Relaxed crystal structures

Ba2HgO3 (R-3m), relaxed in r2SCAN+rVV10:
{"group": "R-3m", "cell": {"a": 3.999, "c": 29.019}, "sites": [["Ba", "6c", 0, 0, 0.2207], ["Hg", "3a", 0, 0, 0], ["O", "3b", 0, 0, 0.5], ["O", "6c", 0, 0, 0.0675]]}

Ba2HgO3 (Immm), relaxed in r2SCAN+rVV10:
{"group": "Immm", "cell": {"a": 4.52, "b": 3.661, "c": 13.714}, "sites": [["Hg", "2a", 0, 0, 0], ["O", "2b", 0.5, 0, 0], ["O", "4i", 0, 0, 0.1632], ["Ba", "4i", 0, 0, 0.351]]}

Ba3Hg2O5 (P-3m1), relaxed in r2SCAN+rVV10:
{"group": "P-3m1", "cell": {"a": 4.03, "c": 16.138}, "sites": [["O", "1a", 0, 0, 0], ["Ba", "2d", "1/3", "2/3", 0.0965], ["O", "2d", "2/3", "1/3", 0.1764], ["Hg", "2d", "2/3", "1/3", 0.2978], ["O", "2d", "2/3", "1/3", 0.4193], ["Ba", "1b", 0, 0, 0.5]]}

Ba2HgO3 (P-6m2), relaxed in r2SCAN+rVV10:
{"group": "P-6m2", "cell": {"a": 3.926, "c": 9.95}, "sites": [["O", "1a", 0, 0, 0], ["Ba", "2h", "1/3", "2/3", 0.1665], ["O", "2i", "2/3", "1/3", 0.303], ["Hg", "1f", "2/3", "1/3", 0.5]]}

BaHgO2 (P21212), relaxed in r2SCAN+rVV10:
{"group": "P2_12_12", "cell": {"a": 6.212, "b": 6.602, "c": 3.804}, "sites": [["Ba", "2a", 0, 0, 0.3782], ["Hg", "2b", 0, 0.5, 0.1263], ["O", "4c", 0.2515, 0.3116, 0.14]]}

BaHgO2 (P21212), relaxed in PBEsol:
{"group": "P2_12_12", "cell": {"a": 6.096, "b": 6.7, "c": 3.939}, "sites": [["Ba", "2a", 0, 0, 0.321], ["Hg", "2b", 0, 0.5, 0.1675], ["O", "4c", 0.262, 0.3244, 0.1838]]}

HgO (C2/c), relaxed in r2SCAN+rVV10:
{"group": "C2/c", "cell": {"a": 6.338, "b": 3.503, "c": 6.632, "beta": 119.28}, "sites": [["Hg", "4a", 0, 0, 0], ["O", "4e", 0, 0.3384, 0.25]]}

HgO (Pnma), relaxed in PBEsol:
{"group": "Pnma", "cell": {"a": 6.614, "b": 5.555, "c": 3.581}, "sites": [["Hg", "4c", 0.115, 0.25, 0.247], ["O", "4c", 0.3634, 0.25, 0.577]]}
